Relaxed surfaces of AgRh3Sn2 (C2/m)

Miller indices refer to the conventional cell with roughly a = 8.2 Å, b = 4.3 Å, c = 5.5 Å, beta = 97.5°. A slab's termination, or an adsorbate's site, needn't be the most stable one. Unless it was free, the lattice is the bulk crystal's, which may come from another functional.

A (001) slab (4 Ag, 12 Rh and 8 Sn atoms), relaxed in r2SCAN:
24
Lattice="4.3573 0 0 0 8.0124 0 0 0 25.5471" pbc="T T F"
Ag 0 7.647 7.26
Rh 0 2.289 8.523
Rh 2.179 6.36 8.527
Sn 0 4.909 8.756
Sn 2.179 0.98 8.864
Rh 2.179 3.693 9.91
Rh 0 7.685 10.031
Sn 0 2.322 11.097
Sn 2.179 6.32 11.111
Rh 2.179 0.947 11.694
Rh 0 4.965 11.657
Ag 2.179 3.572 12.731
Ag 0 7.559 12.816
Rh 0 2.171 13.853
Rh 2.179 6.165 13.89
Sn 0 4.81 14.436
Sn 2.179 0.796 14.451
Rh 2.179 3.446 15.516
Rh 0 7.438 15.637
Sn 0 2.138 16.683
Sn 2.179 6.222 16.791
Rh 2.179 0.829 17.024
Rh 0 4.77 17.02
Ag 2.179 3.484 18.287

A (001) slab with H2O added as an adsorbate (8 Ag, 2 H, 1 O, 24 Rh and 16 Sn atoms), relaxed in r2SCAN with the first 26 atoms held:
51
Lattice="-8.7146 0 0 -4.3573 -8.0124 0 0 0 25.5471" pbc="T T F"
Ag -8.715 -0.366 6.01
Ag -4.357 -0.366 6.01
Rh -8.715 -5.724 7.273
Rh -4.357 -5.724 7.273
Rh -6.536 -1.652 7.277
Rh -2.179 -1.652 7.277
Sn -8.715 -3.104 7.506
Sn -4.357 -3.104 7.506
Sn -10.893 -7.032 7.614
Sn -6.536 -7.032 7.614
Rh -10.893 -4.32 8.66
Rh -6.536 -4.32 8.66
Rh -8.715 -0.328 8.781
Rh -4.357 -0.328 8.781
Sn -8.715 -5.691 9.847
Sn -4.357 -5.691 9.847
Sn -6.536 -1.692 9.861
Sn -2.179 -1.692 9.861
Rh -10.893 -7.065 10.444
Rh -6.536 -7.065 10.444
Rh -8.715 -3.047 10.407
Rh -4.357 -3.047 10.407
Ag -10.893 -4.441 11.481
Ag -6.536 -4.441 11.481
Ag -8.715 -0.454 11.566
Ag -4.357 -0.454 11.566
Rh -8.714 -5.839 12.61
Rh -4.356 -5.839 12.606
Rh -6.537 -1.844 12.647
Rh -2.179 -1.843 12.645
Sn -10.892 -7.212 13.195
Sn -6.536 -7.213 13.202
Sn -8.717 -3.199 13.186
Sn -4.357 -3.196 13.188
Rh -10.899 -4.551 14.296
Rh -6.539 -4.559 14.261
Rh -8.717 -0.568 14.391
Rh -4.353 -0.565 14.392
Sn -8.72 -5.865 15.439
Sn -4.356 -5.867 15.419
Sn -2.18 -1.786 15.549
Sn -6.535 -1.782 15.553
Rh -10.897 -7.183 15.762
Rh -6.536 -7.171 15.778
Rh -8.711 -3.229 15.765
Rh -4.368 -3.233 15.77
Ag -6.533 -4.524 17.034
Ag -10.856 -4.515 17.083
H -4.195 -4.438 18.845
H -3.649 -5.847 19.047
O -3.398 -4.917 19.117

A (001) slab with NH3 added as an adsorbate (8 Ag, 3 H, 1 N, 24 Rh and 16 Sn atoms), relaxed in r2SCAN with the first 26 atoms held:
52
Lattice="-8.7146 0 0 -4.3573 -8.0124 0 0 0 25.5471" pbc="T T F"
Ag -8.715 -0.366 6.01
Ag -4.357 -0.366 6.01
Rh -8.715 -5.724 7.273
Rh -4.357 -5.724 7.273
Rh -6.536 -1.652 7.277
Rh -2.179 -1.652 7.277
Sn -8.715 -3.104 7.506
Sn -4.357 -3.104 7.506
Sn -10.893 -7.032 7.614
Sn -6.536 -7.032 7.614
Rh -10.893 -4.32 8.66
Rh -6.536 -4.32 8.66
Rh -8.715 -0.328 8.781
Rh -4.357 -0.328 8.781
Sn -8.715 -5.691 9.847
Sn -4.357 -5.691 9.847
Sn -6.536 -1.692 9.861
Sn -2.179 -1.692 9.861
Rh -10.893 -7.065 10.444
Rh -6.536 -7.065 10.444
Rh -8.715 -3.047 10.407
Rh -4.357 -3.047 10.407
Ag -10.893 -4.441 11.481
Ag -6.536 -4.441 11.481
Ag -8.715 -0.454 11.566
Ag -4.357 -0.454 11.566
Rh -8.716 -5.84 12.61
Rh -4.355 -5.839 12.607
Rh -6.537 -1.845 12.649
Rh -2.179 -1.842 12.643
Sn -10.892 -7.212 13.192
Sn -6.536 -7.212 13.202
Sn -8.717 -3.2 13.184
Sn -4.357 -3.198 13.185
Rh -6.538 -4.565 14.258
Rh -10.897 -4.548 14.311
Rh -8.718 -0.568 14.39
Rh -4.352 -0.566 14.392
Sn -8.72 -5.868 15.439
Sn -4.356 -5.87 15.426
Sn -2.18 -1.792 15.543
Sn -6.537 -1.784 15.553
Rh -10.896 -7.191 15.755
Rh -6.537 -7.176 15.779
Rh -8.707 -3.231 15.761
Rh -4.373 -3.233 15.762
Ag -6.537 -4.53 17.028
Ag -10.867 -4.527 17.086
N -2.951 -4.889 19.223
H -3.199 -5.869 19.301
H -3.806 -4.351 19.299
H -11.069 -4.65 20.006

A (11-2) slab (4 Ag, 12 Rh and 8 Sn atoms), relaxed in r2SCAN:
24
Lattice="4.5603 0 0 0.0068 9.299 0 0 0 21.6054" pbc="T T F"
Ag 2.776 3.01 7.202
Sn 2.781 9.295 7.165
Sn 2.778 6.045 7.357
Rh 0.497 4.659 7.525
Rh 0.5 7.728 7.498
Rh 0.495 1.32 7.67
Rh 2.778 7.718 9.489
Sn 0.494 3.092 9.592
Rh 2.774 1.522 9.661
Rh 2.775 4.506 9.745
Ag 0.496 6.155 9.75
Sn 0.498 9.106 9.809
Sn 2.775 6.214 11.796
Rh 0.491 1.515 11.86
Rh 0.492 4.5 11.944
Ag 2.776 9.166 11.856
Sn 2.772 2.929 12.013
Rh 0.495 7.603 12.116
Rh 2.771 4.702 13.936
Rh 2.769 1.363 14.08
Rh 2.773 7.593 14.107
Sn 0.495 9.276 14.248
Ag 0.49 3.011 14.404
Sn 0.492 6.026 14.44

A (11-2) slab with H2O added as an adsorbate (8 Ag, 2 H, 1 O, 24 Rh and 16 Sn atoms), relaxed in r2SCAN with the first 24 atoms held:
51
Lattice="9.1206 0 0 0.0068 9.299 0 0 0 21.6054" pbc="T T F"
Sn 2.781 9.295 5.915
Sn 7.341 9.295 5.915
Ag 2.776 3.01 5.952
Ag 7.336 3.01 5.952
Sn 2.778 6.045 6.107
Sn 7.338 6.045 6.107
Rh 0.5 7.728 6.248
Rh 5.06 7.728 6.248
Rh 0.497 4.659 6.275
Rh 5.058 4.659 6.275
Rh 0.495 1.32 6.42
Rh 5.055 1.32 6.42
Rh 2.778 7.718 8.239
Rh 7.338 7.718 8.239
Sn 0.494 3.092 8.342
Sn 5.054 3.092 8.342
Rh 2.774 1.522 8.411
Rh 7.334 1.522 8.411
Rh 2.775 4.506 8.495
Rh 7.335 4.506 8.495
Ag 0.496 6.155 8.5
Ag 5.057 6.155 8.5
Sn 0.498 9.106 8.559
Sn 5.058 9.106 8.559
Sn 2.776 6.21 10.544
Sn 7.336 6.215 10.543
Rh 0.494 1.515 10.601
Rh 5.051 1.515 10.604
Ag 7.338 9.157 10.602
Rh 0.503 4.5 10.683
Rh 5.046 4.5 10.686
Ag 2.778 9.198 10.656
Sn 2.773 2.913 10.781
Sn 7.333 2.931 10.755
Rh 0.503 7.596 10.862
Rh 5.05 7.597 10.863
Rh 2.774 4.677 12.694
Rh 7.336 4.706 12.682
Rh 7.335 1.362 12.817
Rh 2.776 1.396 12.944
Rh 2.777 7.559 12.86
Rh 7.335 7.584 12.866
Sn 0.484 9.261 12.964
Sn 5.073 9.263 12.973
Ag 0.455 3.018 13.117
Ag 5.093 3.017 13.124
Sn 0.498 6.018 13.191
Sn 5.053 6.017 13.193
O 2.806 1.92 15.24
H 2.747 2.884 15.175
H 1.956 1.639 15.598

A (11-2) slab with H2O added as an adsorbate (8 Ag, 2 H, 1 O, 24 Rh and 16 Sn atoms), relaxed in r2SCAN with the first 24 atoms held:
51
Lattice="9.1206 0 0 0.0068 9.299 0 0 0 21.6054" pbc="T T F"
Sn 2.781 9.295 5.915
Sn 7.341 9.295 5.915
Ag 2.776 3.01 5.952
Ag 7.336 3.01 5.952
Sn 2.778 6.045 6.107
Sn 7.338 6.045 6.107
Rh 0.5 7.728 6.248
Rh 5.06 7.728 6.248
Rh 0.497 4.659 6.275
Rh 5.058 4.659 6.275
Rh 0.495 1.32 6.42
Rh 5.055 1.32 6.42
Rh 2.778 7.718 8.239
Rh 7.338 7.718 8.239
Sn 0.494 3.092 8.342
Sn 5.054 3.092 8.342
Rh 2.774 1.522 8.411
Rh 7.334 1.522 8.411
Rh 2.775 4.506 8.495
Rh 7.335 4.506 8.495
Ag 0.496 6.155 8.5
Ag 5.057 6.155 8.5
Sn 0.498 9.106 8.559
Sn 5.058 9.106 8.559
Sn 2.778 6.215 10.546
Sn 7.334 6.22 10.543
Rh 0.492 1.52 10.618
Rh 5.053 1.516 10.604
Ag 2.777 9.166 10.606
Ag 7.339 9.161 10.6
Rh 0.49 4.495 10.706
Rh 5.054 4.497 10.689
Sn 2.771 2.928 10.761
Sn 7.335 2.929 10.765
Rh 0.497 7.597 10.863
Rh 5.056 7.6 10.87
Rh 2.775 4.699 12.681
Rh 7.321 4.715 12.68
Rh 7.311 1.346 12.821
Rh 2.775 1.367 12.828
Rh 2.776 7.594 12.862
Rh 7.336 7.598 12.865
Sn 0.497 9.268 12.988
Sn 5.05 9.268 13.004
Ag 5.056 3.011 13.149
Ag 0.484 3.016 13.191
Sn 0.496 6.037 13.173
Sn 5.049 6.031 13.191
H 8.045 2.274 15.407
H 8.088 3.794 15.469
O 8.651 3.014 15.562

A (11-2) slab with NH3 added as an adsorbate (8 Ag, 3 H, 1 N, 24 Rh and 16 Sn atoms), relaxed in r2SCAN with the first 24 atoms held:
52
Lattice="9.1206 0 0 0.0068 9.299 0 0 0 21.6054" pbc="T T F"
Sn 2.781 9.295 5.915
Sn 7.341 9.295 5.915
Ag 2.776 3.01 5.952
Ag 7.336 3.01 5.952
Sn 2.778 6.045 6.107
Sn 7.338 6.045 6.107
Rh 0.5 7.728 6.248
Rh 5.06 7.728 6.248
Rh 0.497 4.659 6.275
Rh 5.058 4.659 6.275
Rh 0.495 1.32 6.42
Rh 5.055 1.32 6.42
Rh 2.778 7.718 8.239
Rh 7.338 7.718 8.239
Sn 0.494 3.092 8.342
Sn 5.054 3.092 8.342
Rh 2.774 1.522 8.411
Rh 7.334 1.522 8.411
Rh 2.775 4.506 8.495
Rh 7.335 4.506 8.495
Ag 0.496 6.155 8.5
Ag 5.057 6.155 8.5
Sn 0.498 9.106 8.559
Sn 5.058 9.106 8.559
Sn 2.777 6.214 10.543
Sn 7.337 6.209 10.543
Rh 0.488 1.518 10.599
Rh 5.057 1.518 10.599
Ag 2.778 9.157 10.6
Rh 0.485 4.5 10.684
Rh 5.065 4.5 10.684
Ag 7.339 9.211 10.67
Sn 2.774 2.931 10.751
Sn 7.334 2.91 10.796
Rh 0.487 7.597 10.859
Rh 5.068 7.597 10.859
Rh 2.775 4.701 12.683
Rh 7.336 4.683 12.694
Rh 2.774 1.369 12.815
Rh 2.777 7.585 12.866
Rh 7.337 7.562 12.857
Rh 7.334 1.383 13.01
Sn 0.526 9.262 12.957
Sn 5.033 9.262 12.958
Ag 0.53 3.019 13.115
Ag 5.019 3.019 13.115
Sn 0.496 6.019 13.187
Sn 5.057 6.019 13.187
N 7.332 1.808 15.155
H 7.367 2.812 15.293
H 8.135 1.395 15.614
H 6.494 1.456 15.602

A (310) slab (4 Ag, 12 Rh and 8 Sn atoms), relaxed in r2SCAN:
24
Lattice="5.5912 0 0 0.3182 7.6594 0 0 0 21.2697" pbc="T T F"
Ag 5.665 3.769 7.029
Sn 1.697 1.284 7.125
Sn 4.04 6.254 7.125
Rh 4.458 1.149 7.36
Rh 1.277 6.389 7.362
Rh 2.869 3.77 7.504
Rh 1.051 2.497 9.461
Sn 3.906 2.472 9.549
Rh 4.693 5.047 9.461
Rh 3.032 7.602 9.536
Ag 5.827 7.602 9.545
Sn 1.841 5.073 9.55
Sn 1.685 1.247 11.72
Rh 2.878 3.776 11.734
Ag 5.673 3.775 11.725
Sn 4.069 6.305 11.719
Rh 4.54 1.221 11.809
Rh 1.216 6.33 11.809
Rh 3.04 7.608 13.765
Rh 1.133 2.569 13.91
Rh 4.632 4.988 13.908
Sn 3.894 2.434 14.145
Sn 1.87 5.124 14.145
Ag 5.836 7.609 14.241

A (310) slab with H2O added as an adsorbate (8 Ag, 2 H, 1 O, 24 Rh and 16 Sn atoms), relaxed in r2SCAN with the first 24 atoms held:
51
Lattice="-5.273 7.6594 0 -5.9094 -7.6594 0 0 0 21.2697" pbc="T T F"
Ag -5.836 -3.89 5.779
Ag -5.518 3.769 5.779
Sn -7.461 -1.406 5.875
Sn -1.87 -1.406 5.875
Sn -9.485 1.284 5.875
Sn -3.894 1.284 5.875
Rh -10.223 -1.27 6.112
Rh -4.632 -1.27 6.112
Rh -6.724 1.149 6.11
Rh -1.133 1.149 6.11
Rh -3.04 -3.89 6.254
Rh -2.722 3.77 6.254
Rh -4.859 -5.162 8.211
Rh -6.807 -2.612 8.211
Rh -4.54 2.497 8.211
Rh -6.489 5.047 8.211
Sn -7.594 -5.188 8.299
Sn -4.069 -2.586 8.3
Rh -8.469 -0.057 8.286
Ag -5.673 -0.057 8.295
Rh -2.878 -0.057 8.286
Ag -0.082 -0.057 8.295
Sn -7.276 2.472 8.299
Sn -3.751 5.073 8.3
Ag -5.845 -3.902 10.467
Rh -3.038 -3.883 10.505
Sn -7.435 -1.368 10.465
Sn -1.848 -1.378 10.495
Rh -4.707 -1.335 10.548
Sn -9.511 1.236 10.469
Sn -3.921 1.24 10.468
Ag -5.541 3.786 10.52
Rh -2.735 3.761 10.483
Rh -4.383 6.321 10.545
Rh -6.663 1.21 10.561
Rh -1.079 1.203 10.555
Rh -8.489 -0.099 12.515
Rh -2.913 -0.086 12.52
Rh -4.847 -5.138 12.661
Rh -6.901 -2.718 12.655
Rh -4.5 2.52 12.671
Rh -6.697 4.94 12.77
Sn -3.72 5.067 12.843
Sn -4.147 -2.578 12.869
Ag -0.09 -0.087 12.942
Sn -7.361 2.363 12.898
Sn -1.747 2.384 12.909
Ag -5.699 -0.084 13.001
H -1.776 -1.389 15.108
O -6.626 5.4 15.084
H -5.716 5.548 15.371

A (310) slab with NH3 added as an adsorbate (8 Ag, 3 H, 1 N, 24 Rh and 16 Sn atoms), relaxed in r2SCAN with the first 24 atoms held:
52
Lattice="-5.273 7.6594 0 -5.9094 -7.6594 0 0 0 21.2697" pbc="T T F"
Ag -5.836 -3.89 5.779
Ag -5.518 3.769 5.779
Sn -7.461 -1.406 5.875
Sn -1.87 -1.406 5.875
Sn -9.485 1.284 5.875
Sn -3.894 1.284 5.875
Rh -10.223 -1.27 6.112
Rh -4.632 -1.27 6.112
Rh -6.724 1.149 6.11
Rh -1.133 1.149 6.11
Rh -3.04 -3.89 6.254
Rh -2.722 3.77 6.254
Rh -4.859 -5.162 8.211
Rh -6.807 -2.612 8.211
Rh -4.54 2.497 8.211
Rh -6.489 5.047 8.211
Sn -7.594 -5.188 8.299
Sn -4.069 -2.586 8.3
Rh -8.469 -0.057 8.286
Ag -5.673 -0.057 8.295
Rh -2.878 -0.057 8.286
Ag -0.082 -0.057 8.295
Sn -7.276 2.472 8.299
Sn -3.751 5.073 8.3
Ag -5.841 -3.901 10.465
Rh -3.03 -3.871 10.516
Sn -7.429 -1.364 10.462
Sn -1.844 -1.38 10.503
Rh -4.704 -1.331 10.545
Sn -9.507 1.24 10.466
Sn -3.916 1.241 10.467
Ag -5.543 3.8 10.537
Rh -2.733 3.762 10.485
Rh -4.377 6.327 10.538
Rh -6.655 1.217 10.558
Rh -1.078 1.201 10.553
Rh -8.486 -0.099 12.512
Rh -2.91 -0.087 12.517
Rh -4.852 -5.145 12.662
Rh -6.895 -2.716 12.655
Rh -4.481 2.526 12.671
Rh -6.687 4.932 12.847
Sn -3.705 5.074 12.829
Sn -4.148 -2.584 12.852
Ag -0.085 -0.089 12.933
Sn -7.366 2.356 12.89
Sn -1.737 2.385 12.906
Ag -5.696 -0.081 12.999
N -6.606 5.363 14.992
H -1.822 -1.426 15.175
H -5.662 5.448 15.35
H -7.071 4.624 15.507
